Relaxed crystal structures

AlVF6 (R-3), relaxed in r2SCAN+U:
{"group": "R-3", "cell": {"a": 4.978, "c": 12.986}, "sites": [["V", "3a", 0, 0, 0], ["Al", "3b", 0, 0, 0.5], ["F", "18f", 0.0685, 0.3467, 0.0865]]}

ScVF6 (R-3), relaxed in r2SCAN+U:
{"group": "R-3", "cell": {"a": 5.328, "c": 13.716}, "sites": [["V", "3a", 0, 0, 0], ["Sc", "3b", 0, 0, 0.5], ["F", "18f", 0.0708, 0.3262, 0.0817]]}

TiVF6 (P-1), relaxed in r2SCAN+U:
{"group": "P-1", "cell": {"a": 5.226, "b": 5.257, "c": 5.422, "alpha": 61.83, "beta": 61.6, "gamma": 60.65}, "sites": [["Ti", "1a", 0, 0, 0], ["V", "1h", 0.5, 0.5, 0.5], ["F", "2i", 0.1619, 0.3466, 0.7439], ["F", "2i", 0.2438, 0.8482, 0.2463], ["F", "2i", 0.348, 0.7427, 0.7482]]}

ScHf2V2F15 (R3c), relaxed in r2SCAN+U:
{"group": "R3c", "cell": {"a": 5.577, "c": 70.682}, "sites": [["Sc", "6a", 0, 0, 0], ["V", "6a", 0, 0, 0.0975], ["V", "6a", 0, 0, 0.1973], ["Hf", "6a", 0, 0, 0.2977], ["Hf", "6a", 0, 0, 0.3973], ["F", "18b", 0.9138, 0.6666, 0.0138], ["F", "18b", 0.3379, 0.1023, 0.115], ["F", "18b", 0.9074, 0.6622, 0.2148], ["F", "18b", 0.3348, 0.106, 0.3141], ["F", "18b", 0.9088, 0.6742, 0.4142]]}

ScZr2V2F15 (R3c), relaxed in r2SCAN+U:
{"group": "R3c", "cell": {"a": 5.648, "c": 70.698}, "sites": [["Sc", "6a", 0, 0, 0], ["V", "6a", 0, 0, 0.0975], ["V", "6a", 0, 0, 0.1973], ["Zr", "6a", 0, 0, 0.2978], ["Zr", "6a", 0, 0, 0.3973], ["F", "18b", 0.8993, 0.6668, 0.0139], ["F", "18b", 0.3368, 0.1162, 0.1149], ["F", "18b", 0.8934, 0.6638, 0.2147], ["F", "18b", 0.3361, 0.1183, 0.3142], ["F", "18b", 0.8932, 0.6723, 0.4143]]}

MgHf5V4F30 (R-3), relaxed in r2SCAN+U:
{"group": "R-3", "cell": {"a": 5.571, "c": 70.497}, "sites": [["Mg", "3a", 0, 0, 0], ["Hf", "6c", 0, 0, 0.0996], ["V", "6c", 0, 0, 0.2002], ["Hf", "6c", 0, 0, 0.3012], ["V", "6c", 0, 0, 0.3993], ["Hf", "3b", 0, 0, 0.5], ["F", "18f", 0.8914, 0.6683, 0.016], ["F", "18f", 0.3278, 0.0908, 0.116], ["F", "18f", 0.9016, 0.661, 0.4165], ["F", "18f", 0.1031, 0.3387, 0.382], ["F", "18f", 0.3276, 0.0901, 0.5164]]}

MgZr5V4F30 (R-3), relaxed in r2SCAN+U:
{"group": "R-3", "cell": {"a": 5.662, "c": 70.57}, "sites": [["Mg", "3a", 0, 0, 0], ["Zr", "6c", 0, 0, 0.0995], ["V", "6c", 0, 0, 0.2002], ["Zr", "6c", 0, 0, 0.3012], ["V", "6c", 0, 0, 0.3992], ["Zr", "3b", 0, 0, 0.5], ["F", "18f", 0.8736, 0.6694, 0.0159], ["F", "18f", 0.3295, 0.1119, 0.1161], ["F", "18f", 0.8813, 0.6628, 0.4163], ["F", "18f", 0.1235, 0.3376, 0.3821], ["F", "18f", 0.3293, 0.111, 0.5165]]}

MgZr5V4F30 (P-1), relaxed in r2SCAN+U:
{"group": "P-1", "cell": {"a": 9.857, "b": 9.945, "c": 8.061, "alpha": 65.39, "beta": 65.59, "gamma": 79.82}, "sites": [["Mg", "1a", 0, 0, 0], ["V", "2i", 0.3992, 0.2023, 0.1988], ["V", "2i", 0.7978, 0.3993, 0.4015], ["Zr", "1b", 0, 0, 0.5], ["Zr", "2i", 0.396, 0.1968, 0.7037], ["Zr", "2i", 0.8033, 0.3961, 0.9001], ["F", "2i", 0.1881, 0.1145, 0.8282], ["F", "2i", 0.8851, 0.1879, 0.9833], ["F", "2i", 0.0229, 0.9921, 0.2421], ["F", "2i", 0.5947, 0.3191, 0.0182], ["F", "2i", 0.2073, 0.0801, 0.3771], ["F", "2i", 0.2774, 0.396, 0.1871], ["F", "2i", 0.5216, 0.0094, 0.2085], ["F", "2i", 0.4261, 0.188, 0.4461], ["F", "2i", 0.368, 0.2112, 0.9572], ["F", "2i", 0.9905, 0.5219, 0.2174], ["F", "2i", 0.6038, 0.2777, 0.5836], ["F", "2i", 0.6813, 0.5949, 0.3877], ["F", "2i", 0.9194, 0.207, 0.4146], ["F", "2i", 0.8311, 0.3895, 0.6422], ["F", "2i", 0.7704, 0.4051, 0.1587]]}

MgZr5V4F30 (P-1), relaxed in r2SCAN+U:
{"group": "P-1", "cell": {"a": 5.673, "b": 9.947, "c": 12.724, "alpha": 74.71, "beta": 77.13, "gamma": 73.47}, "sites": [["Mg", "1a", 0, 0, 0], ["V", "2i", 0.1993, 0.4036, 0.1982], ["V", "2i", 0.3984, 0.8015, 0.4014], ["Zr", "1g", 0, 0.5, 0.5], ["Zr", "2i", 0.199, 0.8992, 0.7041], ["Zr", "2i", 0.4031, 0.293, 0.9015], ["F", "2i", 0.1858, 0.1527, 0.9354], ["F", "2i", 0.6812, 0.138, 0.9665], ["F", "2i", 0.9408, 0.0497, 0.1471], ["F", "2i", 0.383, 0.566, 0.1299], ["F", "2i", 0.0191, 0.2392, 0.2658], ["F", "2i", 0.8677, 0.5488, 0.1655], ["F", "2i", 0.5327, 0.2608, 0.2297], ["F", "2i", 0.1434, 0.4543, 0.3504], ["F", "2i", 0.258, 0.3463, 0.0484], ["F", "2i", 0.5778, 0.9648, 0.3294], ["F", "2i", 0.2203, 0.6369, 0.4714], ["F", "2i", 0.0663, 0.9417, 0.3653], ["F", "2i", 0.7332, 0.6612, 0.4335], ["F", "2i", 0.3398, 0.8511, 0.5546], ["F", "2i", 0.4571, 0.7526, 0.2483]]}
